Relaxed structures: F-43m BeSe(110) on P3121 AlAsO4(10-12)

4 cells of BeSe(110) on 1 of AlAsO4(10-12), with [001] along [1-210]; the film is strained by −3.2% and −3.8% in the plane and +2.1% along its normal. The learned potential PET-MAD placed the film on the substrate, for up to three pairs of terminations. DFT then relaxed up to 6 Å on each side of the interface, with the rest of the substrate held and the rest of the film rigid, and the same atoms of each slab alone.

The interface (18 Al, 18 As, 40 Be, 72 O and 40 Se atoms), relaxed in r2SCAN+rVV10:
188
Lattice="4.9585 0 0 0 14.1191 0 0 0 53.76" pbc="T T F"
O 1.952 10.131 7.233
O 4.357 2.994 7.343
Al 1.204 10.624 8.688
As 3.777 3.529 8.751
O 1.302 12.415 8.79
O 2.121 3.3 9.022
O 4.474 10.21 8.981
O 4.05 5.206 9.075
As 0.341 13.622 9.472
O 1.412 0.66 10.123
O 4.495 2.81 10.141
O 2.016 9.915 10.122
Al 1.228 2.438 10.215
As 3.634 9.521 10.24
O 3.898 7.851 10.272
Al 3.548 6.181 10.355
O 4.324 12.903 10.672
O 1.872 5.862 10.794
O 4.163 10.066 11.745
O 1.779 2.931 11.821
O 4.462 5.811 12.154
As 1.164 6.375 12.208
Al 3.608 13.386 12.199
O 3.748 1.005 12.29
O 1.234 8.024 12.308
O 1.964 12.819 12.382
As 2.744 2.165 12.945
Al 0.2 9.298 12.941
O 1.958 5.67 13.502
O 3.716 3.352 13.648
O 1.241 10.488 13.648
O 4.48 12.693 13.554
Al 3.6 5.103 13.672
As 1.114 12.169 13.681
O 1.759 1.397 14.067
O 4.201 8.425 14.126
O 4.238 5.591 15.22
O 1.722 12.683 15.161
Al 1.12 1.886 15.616
O 1.236 3.636 15.639
As 3.593 8.939 15.607
O 3.72 10.62 15.64
O 2.001 8.415 15.734
O 4.437 1.319 15.786
As 0.252 4.8 16.348
Al 2.718 11.86 16.348
O 4.437 8.282 16.91
O 2.001 1.185 16.962
As 3.593 0.662 17.089
O 1.236 5.964 17.056
Al 1.12 7.715 17.08
O 3.72 13.1 17.056
O 4.238 4.009 17.476
O 1.722 11.037 17.534
O 4.201 1.176 18.57
O 1.759 8.204 18.628
Al 3.6 4.498 19.024
O 3.716 6.249 19.048
As 1.114 11.551 19.015
O 1.241 13.232 19.048
O 4.48 11.027 19.142
O 1.958 3.931 19.194
Al 0.239 0.353 19.756
As 2.731 7.412 19.756
O 1.958 10.894 20.318
O 4.48 3.798 20.37
O 1.241 1.593 20.464
As 1.114 3.274 20.498
O 3.716 8.576 20.465
Al 3.6 10.327 20.488
O 1.759 6.621 20.884
O 4.201 13.649 20.943
O 1.722 3.788 21.978
O 4.238 10.816 22.037
As 3.593 0.044 22.423
Al 1.12 7.11 22.433
O 3.72 1.725 22.457
O 1.236 8.861 22.456
O 4.41 6.459 22.55
O 2.001 13.639 22.551
Al 2.623 2.865 23.166
As 0.288 10.072 23.15
O 4.463 13.542 23.709
O 3.608 4.14 23.898
As 3.612 5.801 23.868
O 1.933 6.317 23.942
O 1.252 11.235 23.852
Al 1.154 13.001 23.962
O 4.292 9.24 24.225
O 1.523 2.072 24.274
O 4.325 6.367 25.264
O 1.86 13.452 25.487
Al 0.992 5.889 25.728
O 2.14 9.003 25.734
As 0.903 2.497 25.777
O 1.022 4.182 25.81
Al 3.723 9.753 25.805
O 4.312 1.874 25.938
O 3.634 11.479 25.982
As 2.252 12.249 26.731
O 4.752 8.929 26.945
O 1.797 1.941 27.057
O 1.58 6.8 27.051
Al 3.321 1.111 27.234
As 1.393 8.512 27.177
O 3.205 13.515 27.721
O 2.236 9.327 28.345
O 3.838 1.672 28.807
Be 3.717 13.067 29.201
Se 4.635 11.188 29.439
Se 4.842 4.4 29.51
Se 0.314 0.482 29.587
Be 3.237 9.462 29.55
Se 4.695 7.826 29.675
Be 3.592 2.747 29.828
Be 3.718 6.071 30.125
Se 2.175 13.163 31.181
Be 0.793 11.373 31.306
Se 2.235 2.615 31.537
Be 0.905 4.365 31.484
Be 0.859 7.921 31.525
Se 2.134 9.659 31.508
Be 0.965 0.861 31.605
Se 2.155 6.127 31.575
Be 3.344 9.691 33.326
Se 4.629 11.462 33.286
Be 3.321 13.19 33.285
Se 4.625 0.829 33.351
Be 3.397 2.631 33.395
Se 4.659 4.378 33.356
Be 3.376 6.145 33.397
Se 4.621 7.916 33.385
Be 0.877 0.852 35.204
Se 2.15 2.618 35.204
Be 0.877 4.381 35.204
Se 2.15 6.148 35.204
Be 0.877 7.911 35.204
Se 2.15 9.677 35.204
Be 0.877 11.441 35.204
Se 2.15 13.207 35.204
Se 4.629 0.853 37.065
Be 3.357 2.616 37.065
Se 4.629 4.383 37.065
Be 3.357 6.146 37.065
Se 4.629 7.912 37.065
Be 3.357 9.676 37.065
Se 4.629 11.442 37.065
Be 3.357 13.206 37.065
Be 0.877 0.852 38.926
Se 2.15 2.618 38.926
Be 0.877 4.381 38.926
Se 2.15 6.148 38.926
Be 0.877 7.911 38.926
Se 2.15 9.677 38.926
Be 0.877 11.441 38.926
Se 2.15 13.207 38.926
Se 4.629 0.853 40.787
Be 3.357 2.616 40.786
Se 4.629 4.383 40.787
Be 3.357 6.146 40.786
Se 4.629 7.912 40.787
Be 3.357 9.676 40.786
Se 4.629 11.442 40.787
Be 3.357 13.206 40.786
Be 0.886 0.851 42.616
Be 0.886 4.381 42.616
Be 0.886 7.911 42.616
Be 0.886 11.44 42.616
Se 2.161 2.616 42.652
Se 2.161 6.146 42.652
Se 2.161 9.676 42.652
Se 2.161 13.206 42.652
Se 4.631 0.851 44.47
Se 4.631 4.38 44.47
Se 4.631 7.91 44.47
Se 4.631 11.44 44.47
Be 3.345 2.615 44.564
Be 3.345 6.145 44.564
Be 3.345 9.675 44.564
Be 3.345 13.205 44.564
Be 1.25 0.849 45.932
Be 1.25 4.378 45.932
Be 1.25 7.908 45.932
Be 1.25 11.438 45.932
Se 2.263 2.614 46.509
Se 2.263 6.143 46.509
Se 2.263 9.673 46.509
Se 2.263 13.203 46.509

The strained slab of F-43m BeSe(110) alone (40 Be and 40 Se atoms), relaxed in r2SCAN+rVV10:
80
Lattice="4.9585 0 0 0 14.1191 0 0 0 30.24" pbc="T T F"
Se 4.684 0.842 6.594
Se 4.684 4.372 6.594
Se 4.684 7.902 6.594
Se 4.684 11.432 6.594
Be 3.661 2.607 7.165
Be 3.661 6.137 7.165
Be 3.661 9.667 7.165
Be 3.661 13.197 7.165
Be 0.816 0.843 8.539
Be 0.816 4.372 8.539
Be 0.816 7.902 8.539
Be 0.816 11.432 8.539
Se 2.1 2.608 8.638
Se 2.101 6.137 8.638
Se 2.1 9.667 8.638
Se 2.1 13.197 8.638
Se 4.592 0.843 10.456
Be 3.314 2.608 10.494
Se 4.592 4.372 10.456
Be 3.314 6.138 10.494
Se 4.592 7.902 10.456
Be 3.314 9.667 10.494
Se 4.592 11.432 10.456
Be 3.314 13.197 10.494
Be 0.827 0.842 12.328
Se 2.1 2.608 12.328
Be 0.827 4.372 12.328
Se 2.1 6.138 12.328
Be 0.827 7.901 12.328
Se 2.1 9.668 12.328
Be 0.827 11.431 12.328
Se 2.1 13.197 12.328
Se 4.579 0.843 14.189
Be 3.307 2.607 14.189
Se 4.579 4.373 14.189
Be 3.307 6.136 14.189
Se 4.579 7.903 14.189
Be 3.307 9.666 14.189
Se 4.579 11.432 14.189
Be 3.307 13.196 14.189
Be 0.827 0.842 16.05
Se 2.1 2.608 16.05
Be 0.827 4.372 16.05
Se 2.1 6.138 16.05
Be 0.827 7.901 16.05
Se 2.1 9.668 16.05
Be 0.827 11.431 16.05
Se 2.1 13.197 16.05
Se 4.579 0.843 17.911
Be 3.307 2.607 17.911
Se 4.579 4.373 17.911
Be 3.307 6.136 17.911
Se 4.579 7.903 17.911
Be 3.307 9.666 17.911
Se 4.579 11.432 17.911
Be 3.307 13.196 17.911
Be 0.836 0.841 19.74
Be 0.836 4.371 19.74
Be 0.836 7.901 19.74
Be 0.836 11.431 19.74
Se 2.111 2.607 19.776
Se 2.111 6.136 19.776
Se 2.111 9.666 19.776
Se 2.111 13.196 19.776
Se 4.581 0.841 21.594
Se 4.581 4.371 21.594
Se 4.581 7.901 21.594
Se 4.581 11.43 21.594
Be 3.296 2.605 21.688
Be 3.296 6.135 21.688
Be 3.296 9.665 21.688
Be 3.296 13.195 21.688
Be 1.2 0.839 23.057
Be 1.2 4.369 23.057
Be 1.2 7.898 23.057
Be 1.2 11.428 23.057
Se 2.213 2.604 23.633
Se 2.213 6.134 23.633
Se 2.213 9.663 23.633
Se 2.213 13.193 23.633
